Relaxed structures: amorphous In56Sn29W15 oxide

A learned potential made each cell by melting and quenching, and DFT then relaxed it at 0 K.

A cell of the glass, with its volume free (In20O65Sn10W5), relaxed in r2SCAN+rVV10:
100
Lattice="10.9459 0 0 0 10.9459 0 0 0 10.9459" pbc="T T T"
O 10.025 4.735 0.15
O 2.071 0.425 0.218
O 7.872 6.959 0.221
O 10.722 7.641 0.443
Sn 9.352 0.121 0.533
O 1.725 5.285 0.476
W 6.856 9.068 0.518
O 4.755 2.111 0.765
O 6.045 10.584 0.911
O 8.15 1.665 1.119
In 1.233 9.5 1.068
O 4.316 5.729 1.344
Sn 9.471 6.448 1.403
In 3.854 7.729 1.543
O 8.438 9.504 1.619
Sn 3.25 1.001 1.675
In 6.295 5.268 1.822
O 6.031 8.037 1.86
O 3.588 9.821 2.009
O 10.635 0.083 2.089
In 6.345 1.412 2.147
O 1.852 2.56 2.069
In 2.772 4.449 2.087
O 8.402 5.011 2.217
O 6.338 3.453 2.829
O 10.128 2.709 2.973
O 9.673 7.439 3.145
O 1.329 8.836 3.082
O 4.516 1.219 3.226
O 2.024 0.412 3.279
W 0.598 1.69 3.467
O 1.63 5.617 3.498
In 9.656 9.653 3.451
In 8.298 3.432 3.647
O 3.922 4.236 3.81
O 6.337 6.104 3.821
O 3.688 7.608 3.775
Sn 3.1 9.68 4.026
O 7.132 1.531 4.147
In 0.515 7.255 4.14
In 6.095 8.136 4.081
O 7.883 9.472 4.547
In 5.072 2.697 4.596
O 10.66 0.522 4.651
O 5.06 9.798 4.655
O 1.279 2.642 4.777
Sn 3.14 5.734 4.891
O 10.57 8.936 5.288
In 6.696 0.042 5.533
O 8.247 4.439 5.498
Sn 6.518 5.543 5.752
O 2.35 10.322 5.847
O 1.6 6.754 5.958
O 4.614 6.291 6.097
O 6.901 7.493 6.05
O 4.784 1.024 6.248
O 5.833 3.673 6.302
O 2.919 4.292 6.385
In 8.656 8.573 6.446
Sn 0.404 10.488 6.394
O 9.819 6.777 6.485
O 8.163 1.244 6.652
In 1.436 2.938 6.838
O 0.068 4.48 6.865
In 7.782 3.153 7.158
W 0.336 6.2 7.283
O 7.002 9.823 7.32
O 0.254 1.279 7.395
W 3.83 0.341 7.654
O 4.199 9.429 7.692
O 9.856 9.863 7.713
O 2.74 1.761 7.938
In 4.068 5.167 7.923
In 5.862 8.061 7.895
O 6.31 5.742 8.013
O 0.886 7.977 8.175
In 8.229 0.242 8.448
O 2.129 10.384 8.498
O 1.784 5.51 8.645
O 8.284 7.615 8.553
O 8.687 4.224 8.696
O 4.084 7.085 8.718
Sn 2.703 8.463 8.896
O 4.853 0.746 9.06
O 10.428 6.085 9.056
O 7.147 2.067 9.163
O 4 3.794 9.391
Sn 7.751 5.853 9.398
In 0.9 0.927 9.458
In 10.046 8.394 9.476
O 0.857 3.151 9.643
O 9.726 1.4 9.908
Sn 5.413 2.65 9.928
O 5.951 8.536 10.028
W 0.707 4.864 10.052
O 8.178 9.954 10.172
O 10.876 10.088 10.432
In 8.615 3.111 10.558
O 6.781 4.349 10.725
O 2.588 8.307 10.887

A cell of the glass, with its volume free (In20O65Sn10W5), relaxed in r2SCAN+rVV10:
100
Lattice="10.993 0 0 0 10.993 0 0 0 10.993" pbc="T T T"
In 6.563 1.115 0.183
O 10.587 4.226 0.242
In 4.99 9.056 0.23
In 1.679 4.325 0.331
O 3.36 5.566 0.424
Sn 1.308 8.444 0.379
In 9.147 9.472 0.418
O 5.363 2.947 0.585
Sn 9.988 6.115 0.562
Sn 2.946 0.732 0.692
O 5.651 7.123 0.712
In 10.201 2.229 0.917
O 8.107 2.746 0.939
O 1.805 2.305 1.096
O 1.822 10.174 1.253
O 9.943 0.192 1.408
W 6.84 3.988 1.405
O 10.507 8.169 1.355
O 8.161 5.363 1.701
O 7.511 8.95 1.672
Sn 3.898 6.667 2.015
O 6.582 0.57 2.201
O 1.964 7.587 2.187
O 4.417 8.656 2.262
O 3.933 0.319 2.361
O 5.627 5.331 2.431
O 10.751 5.936 2.414
In 7.036 7.023 2.394
O 1.692 4.435 2.58
O 10.961 2.317 2.957
O 6.435 3.086 2.972
O 3.664 2.839 3.084
In 2.731 9.654 3.175
Sn 7.022 9.937 3.323
In 10.627 0.165 3.354
Sn 5.182 1.475 3.443
W 1.757 2.86 3.357
W 0.07 7.449 3.406
O 0.55 9.27 3.602
O 9.33 7.635 3.847
O 1.835 0.704 3.922
O 3.612 6.086 3.907
O 6.716 8.094 4.186
O 8.695 10.549 4.167
In 4.777 4.405 4.253
O 5.686 10.812 4.542
O 0.887 6.818 4.866
O 1.864 3.184 5.097
O 3.133 8.958 5.078
O 5.13 2.544 5.182
O 6.255 5.594 5.305
O 10.665 0.578 5.463
In 2.857 6.965 5.705
In 8.197 7.633 5.705
O 9.093 5.696 5.829
Sn 1.607 0.467 5.958
In 4.912 9.603 6.069
Sn 8.991 10.734 6.164
O 3.515 0.295 6.416
O 3.754 5.095 6.459
O 9.908 8.742 6.47
O 7.356 9.436 6.502
O 7.957 1.494 6.637
O 4.778 7.541 6.707
O 0.532 4.585 6.934
In 5.948 1.999 6.982
W 5.659 5.852 6.973
In 2.42 3.569 7.31
W 9.934 5.212 7.325
O 1.355 1.758 7.486
O 1.24 10.074 7.453
O 6.101 4.139 7.55
O 7.174 6.671 7.659
O 5.574 10.926 7.725
O 1.968 7.233 7.777
Sn 0.28 8.378 7.902
O 4.133 2.512 8.214
O 9.336 10.858 8.161
O 8.992 4.028 8.257
O 10.171 6.69 8.33
In 3.711 0.47 8.509
In 8.666 1.977 8.618
In 7.238 9.962 8.554
In 0.369 0.378 8.949
O 4.797 5.898 8.935
O 6.698 2.057 9.262
O 2.374 4.462 9.269
In 5.208 3.753 9.542
Sn 2.885 6.419 9.47
O 6.027 8.617 9.466
O 0.098 9.238 9.804
O 2.216 0.542 9.857
O 10.277 1.826 9.88
In 6.757 6.739 9.906
O 3.096 8.252 10.368
O 7.854 10.699 10.38
O 6.711 4.774 10.622
O 0.906 6.559 10.612
O 8.667 7.288 10.635
O 4.671 0.11 10.673
